Relaxed surfaces of ScV2O4 (I41/amd)

Miller indices refer to the conventional cell with roughly a = 6.0 Å, c = 8.9 Å. A slab's termination, or an adsorbate's site, needn't be the most stable one. Unless it was free, the lattice is the bulk crystal's, which may come from another functional.

A (110) slab (24 O, 6 Sc and 12 V atoms), relaxed in r2SCAN with the first 14 atoms held:
42
Lattice="6.1032 0 0 -0.2358 6.0986 0 0 0 26.5947" pbc="T T F"
Sc 2.875 4.574 11.681
V 0 0 12.739
O 4.632 1.496 12.681
O 1.353 1.553 12.681
V -0.118 3.049 12.739
O 4.514 4.545 12.798
O 1.235 4.602 12.798
Sc 2.993 1.525 13.797
O 5.952 3.162 14.796
O -0.203 5.986 14.796
O 2.901 3.162 14.913
V 1.349 4.574 14.855
V 4.4 4.574 14.855
O 2.849 5.986 14.913
O 1.31 4.581 8.344
O 4.444 4.584 8.344
O 1.437 1.535 8.512
O 4.552 1.531 8.519
V 2.95 3.137 8.539
V 2.802 6.03 8.543
Sc -0.098 3.101 8.732
Sc 5.853 6.061 8.732
O 3.048 0.12 10.547
O 2.95 2.936 10.542
O 6.052 0.113 10.675
V 1.488 1.504 10.679
V 4.508 1.551 10.683
O -0.059 2.943 10.675
Sc 6.04 1.524 15.906
O 1.633 1.52 16.935
O 4.346 1.522 16.939
O 1.432 4.54 16.937
O 4.307 4.595 16.937
V 2.965 3.092 16.97
V 2.774 6.044 16.965
Sc 5.922 4.571 18.16
O 3.017 0.235 18.905
V 1.489 1.539 18.917
V 4.495 1.503 18.922
O 2.965 2.81 18.908
O 6.072 0.244 19.042
O -0.087 2.8 19.04

A (101) slab (48 O, 12 Sc and 24 V atoms, net moment 4 μB), relaxed in r2SCAN with the first 34 atoms held:
84
Lattice="6.1032 0 0 -0.2358 10.4313 0 0 0 29.7432" pbc="T T F"
Sc 3.111 3.4 11.779
Sc -0.059 8.615 11.779
V 0.118 1.65 12.398
V 3.052 6.866 12.398
Sc 0.059 5.116 13.016
Sc 2.993 10.332 13.016
O 1.589 0.823 13.646
O 4.522 6.038 13.646
O 4.868 0.789 13.692
O 0.151 3.253 13.692
O 1.699 6.005 13.692
O 3.084 8.469 13.692
O 3.202 3.348 13.76
O 0.033 8.564 13.76
V 1.703 2.475 14.872
V 4.754 2.475 14.872
V 3.17 5.083 14.872
V 1.585 7.691 14.872
V 4.636 7.691 14.872
V 0 10.299 14.872
O 0.203 1.602 15.983
O 3.137 6.818 15.983
O 3.255 1.697 16.051
O 1.817 4.128 16.097
O 4.64 4.161 16.051
O 0.085 6.913 16.051
O 4.75 9.343 16.097
O 1.471 9.376 16.051
Sc 0.177 5.05 16.727
Sc 3.111 10.265 16.727
V 3.287 3.3 17.345
V 0.118 8.516 17.345
Sc 0.295 1.551 17.964
Sc 3.228 6.766 17.964
V 2.787 10.293 7.588
Sc -0.116 8.62 8.089
Sc 3.024 3.434 8.177
O 4.333 9.575 8.623
O 3.04 1.538 8.709
O 1.488 4.326 8.843
O 1.421 9.575 8.822
O 4.563 4.298 8.912
O -0.078 6.891 8.884
O -0.038 1.736 8.969
O 2.981 6.89 8.961
V 4.624 0.788 9.899
V -0.015 3.41 9.86
V 1.52 6.03 9.864
V 4.546 6.043 9.873
V 2.965 8.643 9.935
V 1.512 0.859 10.002
O 0.016 5.157 11.014
O 2.881 10.387 11.044
O 0.029 0.044 11.134
O 1.424 2.57 11.119
O 3.08 5.288 11.126
O 1.587 7.675 11.142
O 4.413 7.698 11.125
O 4.723 2.442 11.151
O 1.926 2.468 18.619
O 4.752 2.491 18.602
O 3.259 4.878 18.618
O 4.915 7.596 18.625
O 1.616 7.724 18.593
O 0.206 10.122 18.61
O 0.219 5.009 18.729
O 3.222 10.21 18.699
V 4.827 9.307 19.742
V 3.374 1.523 19.808
V 1.715 9.378 19.844
V 1.793 4.122 19.87
V 4.819 4.136 19.879
V 0.251 6.756 19.883
O 3.358 3.276 20.782
O 1.776 5.868 20.831
O 0.273 8.43 20.774
O 4.918 0.591 20.921
O 0.314 3.275 20.859
O 4.851 5.84 20.9
O 3.299 8.628 21.035
O 2.006 0.591 21.12
Sc 3.315 6.731 21.567
Sc 0.352 1.546 21.654
V 3.316 10.304 22.155

A (213) slab (48 O, 12 Sc and 24 V atoms, net moment 3.3 μB), relaxed in r2SCAN with the first 33 atoms held:
84
Lattice="6.1032 0 0 2.9337 13.0552 0 0 0 26.8837" pbc="T T F"
Sc 6.162 6.844 11.403
O 3.137 1.314 11.527
O 6.188 1.428 11.554
O 4.522 7.936 11.636
O 7.802 7.923 11.692
V 6.221 3.402 12.145
V 4.636 9.93 12.145
V 7.688 9.93 12.145
O 7.574 11.937 12.597
O 6.254 5.376 12.735
O 4.75 11.923 12.653
O 3.202 5.49 12.762
Sc 3.111 13.016 12.886
V 3.17 7.516 13.133
Sc 3.228 2.017 13.38
O 3.137 9.543 13.504
O 6.188 9.657 13.531
O 1.589 3.109 13.613
O 4.868 3.096 13.668
V 1.703 5.103 14.121
V 4.754 5.103 14.121
V 6.221 11.631 14.121
O 1.817 7.097 14.629
O 4.64 7.11 14.574
O 3.32 0.55 14.711
O 0.269 0.663 14.739
Sc 6.28 8.189 14.862
V 6.339 2.69 15.109
Sc 3.228 10.246 15.357
O 6.306 4.717 15.48
O 3.255 4.83 15.508
O 4.868 11.325 15.645
O 7.692 11.338 15.59
Sc 2.969 3.407 7.608
O 4.593 4.426 7.743
O 1.501 4.591 7.88
O 4.826 11.161 8.059
V 4.556 6.271 8.344
V 7.574 6.716 8.439
V 5.821 12.801 8.5
O 7.608 8.603 8.686
O 3.047 1.839 8.782
O 4.481 8.269 8.819
O 6.14 2.115 8.91
Sc 5.856 9.596 8.897
V 6.145 4.006 9.081
Sc 3.187 11.559 9.292
O 7.548 12.646 9.5
O 6.087 5.985 9.603
O 3.011 6.281 9.663
O 4.496 12.855 9.951
V 4.65 1.599 10.11
V 1.538 1.772 10.237
V 3.027 8.278 10.166
O 4.755 3.624 10.615
O 1.469 3.746 10.615
O 3.116 10.238 10.737
O 6.109 10.301 10.787
Sc 3.141 4.75 10.931
V 6.135 12.348 11.148
V 1.865 0.239 16.039
V 3.322 6.782 16.042
V 4.851 0.356 16.105
O 1.855 2.17 16.346
O 3.277 8.735 16.595
O 4.927 2.304 16.653
O 6.376 9.048 16.712
Sc 3.26 3.512 17.052
V 6.346 11.022 17.135
O 4.976 6.846 17.349
O 6.371 12.891 17.327
O 0.335 0.11 17.438
Sc 6.281 5.226 17.433
O 1.871 6.515 17.588
V 0.514 2.212 17.767
V 4.797 8.763 17.934
V 7.997 8.608 18.065
O 1.434 3.831 18.214
O 4.429 4.6 18.352
O 7.833 10.594 18.428
V 3.495 6.276 18.496
O 4.83 10.626 18.479
Sc 3.258 11.712 18.714
O 3.527 8.025 19.23

A (101) slab (24 O, 6 Sc and 12 V atoms, net moment 2.3 μB), relaxed in r2SCAN with the first 16 atoms held:
42
Lattice="5.9841 0 0 -2.992 5.3194 0 0 0 29.1247" pbc="T T F"
Sc 1.496 1.044 11.779
V 1.496 4.613 12.398
Sc -1.496 2.863 13.016
O 4.488 0.981 13.646
O 0.083 3.856 13.692
O 2.909 3.856 13.692
O 1.496 1.15 13.76
V 0 0.271 14.872
V 2.992 0.271 14.872
V 1.496 2.93 14.872
O 1.496 4.711 15.983
O 0.083 2.005 16.051
O 2.909 2.005 16.051
O -1.496 4.879 16.097
Sc -1.496 2.998 16.727
V 1.496 1.247 17.345
V -1.496 2.747 7.602
Sc 1.496 0.98 8.07
O -1.496 4.42 8.642
O -0.119 1.872 8.723
O 3.111 1.872 8.723
O 1.496 4.436 8.938
V -0.016 3.64 9.905
V 3.008 3.64 9.905
V 4.488 0.875 9.971
O -1.496 2.722 11.034
O 3.048 0.008 11.121
O 5.928 0.008 11.121
O 1.496 2.92 11.134
Sc 1.496 4.817 17.974
O 0.099 0.488 18.633
O 2.893 0.488 18.633
O 1.496 2.919 18.601
O -1.496 3.036 18.722
V -1.496 4.857 19.824
V 0.028 2.2 19.871
V 2.964 2.2 19.871
O 1.496 1.359 20.796
O -0.03 3.977 20.844
O 3.022 3.977 20.844
O 4.488 1.404 20.878
Sc 1.496 4.906 21.499

A (103) slab (32 O, 8 Sc and 16 V atoms), relaxed in r2SCAN with the first 23 atoms held:
56
Lattice="5.9841 0 0 -2.992 9.9957 0 0 0 24.8653" pbc="T T F"
Sc -1.496 5.106 10.504
V 0 1.935 10.833
V 2.992 1.935 10.833
V 1.496 6.933 10.833
Sc -1.496 8.76 11.162
O 4.488 0.621 11.363
O 1.496 0.711 11.546
O 0.083 5.634 11.582
O 2.909 5.634 11.582
V 1.496 4.246 12.149
O 0.083 2.858 12.716
O 2.909 2.858 12.716
O 1.496 7.782 12.752
O -1.496 7.871 12.935
Sc 1.496 9.728 13.137
V 1.496 1.559 13.466
V 0 6.557 13.466
V 2.992 6.557 13.466
Sc 4.488 3.387 13.795
O 1.496 5.243 13.996
O 0.083 0.261 14.215
O 2.909 0.261 14.215
O -1.496 5.333 14.179
O 0.116 2.955 7.536
O 2.876 2.955 7.536
O -1.496 8.897 7.746
Sc 1.496 0.938 7.91
O 1.496 8.642 7.858
V 4.488 2.334 8.263
V -0.099 7.535 8.328
V 3.091 7.535 8.328
Sc 1.496 4.098 8.393
O 1.496 6.139 8.782
O -1.496 6.183 8.822
O -0.138 0.919 9.048
O 3.13 0.919 9.048
V 1.496 9.571 9.536
O 4.488 3.149 10.093
O 0.127 8.233 10.185
O 2.865 8.233 10.185
O 1.496 3.267 10.251
V -1.496 8.899 14.788
O -0.078 7.495 15.359
O 3.07 7.495 15.359
O 1.496 2.327 15.461
O 4.488 2.355 15.516
Sc 1.496 4.284 15.783
V -1.496 6.118 16.012
V -0.033 0.977 16.11
V 3.025 0.977 16.11
Sc 1.496 7.867 16.433
O -1.496 9.921 16.625
O 1.496 9.74 16.721
O -0.095 4.895 16.821
O 3.087 4.895 16.821
V 4.488 3.578 17.025

A (102) slab (48 O, 12 Sc and 24 V atoms, net moment 2.6 μB), relaxed in r2SCAN with the first 36 atoms held:
84
Lattice="5.9841 0 0 0 14.853 0 0 0 25.598" pbc="T T F"
O 1.496 6.421 10.896
Sc 4.488 0.845 11.027
V 1.496 2.702 11.027
Sc 4.488 4.558 11.027
V 4.488 10.128 11.027
O 4.488 13.715 10.994
O 4.488 6.542 11.06
O 1.496 13.835 11.158
O 3.075 8.862 11.831
O 5.901 8.862 11.831
V 0 12.636 11.913
V 2.992 12.636 11.913
O 0.083 1.556 11.995
O 2.909 1.556 11.995
O 4.488 11.437 12.668
V 1.496 0.291 12.799
O 1.496 3.877 12.766
Sc 1.496 5.861 12.799
V 4.488 7.717 12.799
Sc 1.496 9.574 12.799
O 1.496 11.557 12.832
O 4.488 3.998 12.93
O 0.083 13.878 13.603
O 2.909 13.878 13.603
V 0 2.799 13.685
V 2.992 2.799 13.685
O 3.075 6.572 13.767
O 5.901 6.572 13.767
O 1.496 1.599 14.44
O 4.488 8.893 14.538
O 4.488 1.72 14.604
V 4.488 5.306 14.571
Sc 4.488 10.876 14.571
V 1.496 12.733 14.571
Sc 4.488 14.589 14.571
O 1.496 9.013 14.702
O 4.488 3.872 7.506
Sc 4.488 5.784 7.593
O 1.496 3.755 7.664
V 4.488 0.099 7.86
V 3.027 2.797 8.337
V 5.949 2.797 8.337
O 3.098 13.696 8.297
O 5.878 13.696 8.297
O 0.031 6.318 8.597
O 2.961 6.318 8.597
O 4.488 1.545 9.153
O 1.496 1.573 9.212
V 1.496 5.119 9.25
Sc 1.496 14.443 9.219
Sc 1.496 10.653 9.323
V 4.488 12.631 9.315
O 1.496 8.755 9.417
O 4.488 8.734 9.49
O 0.081 3.824 10.081
O 2.911 3.824 10.081
V 3.019 7.645 10.103
V 5.957 7.645 10.103
O 3.068 11.378 10.199
O 5.908 11.378 10.199
O 3.111 4.101 15.285
O 5.865 4.101 15.285
V 0.045 7.71 15.475
V 2.947 7.71 15.475
O 0.108 11.564 15.484
O 2.884 11.564 15.484
O 4.488 6.589 16.039
V 4.488 2.856 16.263
Sc 1.496 1.114 16.413
Sc 1.496 4.162 16.446
O 1.496 6.314 16.413
V 1.496 10.312 16.367
O 1.496 13.944 16.364
O 4.488 13.915 16.445
O 0.137 2.398 17.104
O 2.855 2.398 17.104
V 3.029 12.684 17.1
V 5.947 12.684 17.1
O 0.112 8.947 17.245
O 2.88 8.947 17.245
V 1.496 7.675 17.744
O 1.496 11.813 17.878
O 4.488 11.61 17.954
Sc 4.488 9.693 18.092

A (211) slab (32 O, 8 Sc and 16 V atoms, net moment 2 μB), relaxed in r2SCAN with the first 23 atoms held:
56
Lattice="6.1032 0 0 -2.6978 10.0791 0 0 0 24.5661" pbc="T T F"
Sc -1.172 9.635 10.395
V 0.118 2.768 10.715
V 3.17 2.768 10.715
V 1.821 7.807 10.715
Sc -1.29 5.979 11.035
O 1.67 4.074 11.255
O 4.721 4.025 11.361
O 3.291 9.141 11.397
O 0.468 9.192 11.42
V 4.636 0.496 11.996
O 0.004 1.878 12.571
O 3.283 1.93 12.594
O 1.853 7.046 12.63
O -1.198 6.997 12.736
Sc 1.762 5.091 12.956
V 4.754 3.263 13.276
V 0.354 8.303 13.276
V 3.405 8.303 13.276
Sc 1.644 1.435 13.596
O 1.906 9.609 13.815
O -1.146 9.56 13.921
O 0.122 4.597 13.957
O 3.401 4.648 13.981
O -0.351 1.895 7.452
O 2.739 1.037 7.591
O -1.292 5.901 7.786
O 1.677 6.052 7.788
Sc 4.816 3.872 7.889
V 1.459 2.188 8.166
Sc 4.464 0.555 8.332
V 0.201 7.147 8.287
V 3.309 7.19 8.366
O 3.018 3.543 8.741
O 1.781 8.57 8.703
O -1.239 8.418 8.842
O 0.309 3.759 8.998
V 1.788 5.026 9.442
O 1.555 1.538 10.046
O 4.654 1.422 10.15
O 0.425 6.416 10.122
O 3.129 6.391 10.129
V -1.222 5.999 14.587
O 0.266 7.388 15.149
O 4.683 2.538 15.245
O 3.482 7.436 15.17
O 1.796 2.542 15.3
Sc 4.666 0.532 15.577
V -1.117 8.818 15.715
V 0.208 3.815 15.831
V 3.341 3.963 15.844
Sc 1.877 6.959 16.152
O -1.325 4.972 16.415
O 1.816 5.063 16.384
O -2.528 9.932 16.55
O 0.329 10.018 16.504
V 1.548 1.252 16.722

A (312) slab (48 O, 12 Sc and 24 V atoms, net moment 0.6 μB), relaxed in r2SCAN with the first 36 atoms held:
84
Lattice="6.1032 0 0 0.4717 14.8455 0 0 0 25.3296" pbc="T T F"
O 4.839 8.616 10.814
O 1.618 1.379 10.943
V 1.703 4.964 10.927
O 1.788 8.55 10.91
Sc 1.88 10.531 10.927
V 4.99 12.387 10.927
Sc 1.997 14.243 10.927
O 4.669 1.312 11.039
O 3.174 6.227 11.731
V 0.118 2.505 11.796
V 3.17 2.505 11.796
O 0.35 6.273 11.764
O 6.461 13.583 11.827
O 3.637 13.63 11.86
O 4.721 3.632 12.649
O 1.67 3.699 12.553
V 4.636 0.047 12.665
Sc 4.813 5.614 12.665
V 1.821 7.469 12.665
Sc 4.931 9.325 12.665
O 5.023 11.307 12.681
O 1.971 11.24 12.777
O 6.107 1.309 13.47
O 3.283 1.356 13.502
V 0.472 12.433 13.534
V 3.523 12.433 13.534
O 0.468 8.712 13.598
O 3.291 8.665 13.566
O 5.075 13.627 14.291
Sc 1.644 0.696 14.403
V 4.754 2.552 14.403
Sc 1.762 4.408 14.403
O 1.853 6.389 14.419
V 1.939 9.975 14.403
O 2.024 13.56 14.387
O 4.905 6.323 14.515
O 1.853 11.185 7.505
Sc 1.798 9.269 7.574
O 4.921 11.125 7.658
V 1.601 0.109 7.886
O 3.026 1.4 8.231
O 0.142 1.343 8.273
V 3.42 12.246 8.296
V 6.428 12.181 8.307
O 3.349 8.687 8.51
O 6.321 8.654 8.493
Sc 4.612 0.621 9.127
V 4.871 9.836 9.14
O 1.871 13.453 9.072
O 5.003 13.45 9.14
V 1.609 2.402 9.242
Sc 4.714 4.367 9.247
O 4.784 6.245 9.379
O 1.7 6.263 9.448
V 0.255 7.376 10.012
O 6.32 11.142 10.025
O 3.537 11.191 10.03
O 0.223 3.712 10.125
O 3.07 3.695 10.07
V 3.278 7.413 10.063
O 3.368 11.169 15.071
O 6.177 3.802 15.23
O 3.417 3.788 15.3
V 0.339 7.592 15.294
V 3.344 7.613 15.26
O 0.639 11.323 15.303
O 1.889 8.725 15.939
V 2.126 12.564 16.128
O 4.656 1.42 16.211
O 1.711 1.55 16.203
V 4.845 5.018 16.168
Sc 4.947 10.996 16.181
Sc 5.229 14.215 16.229
O 4.936 8.926 16.254
V 0.153 2.703 16.84
V 3.192 2.692 16.932
O 3.375 6.304 16.922
O 3.949 12.768 16.898
O 0.813 13.539 16.914
O 6.236 6.42 17.081
V 4.721 7.55 17.539
O 4.71 3.64 17.669
O 1.727 3.762 17.679
Sc 1.776 5.674 17.862

A (114) slab (48 O, 12 Sc and 24 V atoms, net moment 0.6 μB), relaxed in r2SCAN with the first 34 atoms held:
84
Lattice="8.4628 0 0 4.2314 9.5374 0 0 0 26.7885" pbc="T T F"
O 2.057 1.17 11.299
V 8.463 1.165 11.416
O 4.173 5.835 11.353
V 10.578 5.934 11.416
O 6.406 1.16 11.533
O 8.521 6.033 11.479
Sc 5.289 7.379 11.904
O 2.174 4.061 12.274
O 8.521 8.726 12.328
V 4.231 4.056 12.392
V 10.578 8.825 12.392
O 6.289 4.052 12.509
O 4.173 8.924 12.455
Sc 3.174 0.733 12.879
O 8.404 2.08 13.304
O 10.52 6.953 13.25
V 6.347 2.179 13.367
O 4.29 2.278 13.431
V 8.463 6.948 13.367
O 6.406 6.943 13.485
Sc 9.521 3.625 13.855
O 6.406 0.307 14.226
V 8.463 0.302 14.343
O 4.29 4.972 14.28
V 6.347 5.071 14.343
O 8.404 5.169 14.406
O 2.057 0.297 14.46
Sc 3.174 6.516 14.831
O 6.289 3.198 15.201
V 4.231 3.193 15.319
O 8.404 7.863 15.255
V 6.347 7.962 15.319
O 2.174 3.188 15.436
O 4.29 8.061 15.382
O 8.39 3.611 7.655
Sc 9.322 5.189 8.092
O 6.762 1.027 8.453
O 4.259 6.907 8.517
O 1.955 1.882 8.619
V 8.453 2.018 8.581
O 8.24 6.717 8.578
V 6.264 6.691 8.807
Sc 11.609 8.555 8.991
O 6.148 4.9 9.398
O 4.186 0.093 9.528
V 2.298 0.308 9.549
O 10.607 4.912 9.545
V 4.195 5.104 9.518
O 0.325 0.132 9.672
Sc 5.38 1.595 9.843
O 8.465 2.918 10.37
V 2.111 3.018 10.415
O 4.18 3.186 10.378
V 8.524 7.786 10.42
O 6.478 7.893 10.353
O 10.582 7.834 10.524
Sc 7.376 4.496 10.93
Sc 9.514 9.392 15.788
O 8.502 1.258 16.217
O 6.342 6.089 16.197
V 2.072 1.31 16.293
O 4.123 1.387 16.281
V 8.422 6.116 16.272
O 10.47 6.02 16.351
Sc 7.318 2.712 16.861
V 4.319 8.975 17.134
O 6.327 8.971 17.16
O 4.225 4.047 17.318
O 8.458 4.285 17.331
O 10.768 8.935 17.287
V 2.103 4.126 17.35
Sc 5.326 5.679 17.883
O 2.164 2.397 18.041
O 8.745 7.331 18.007
V 4.107 2.152 18.146
V 10.738 7.003 18.138
O 4.189 7.245 18.157
O 6.176 2.026 18.338
V 8.502 5.571 18.829
Sc 7.187 8.27 18.772
V 5.841 0.212 18.921
O 10.519 5.27 18.921
O 4.022 0.372 19.274
O 6.699 6.29 19.257
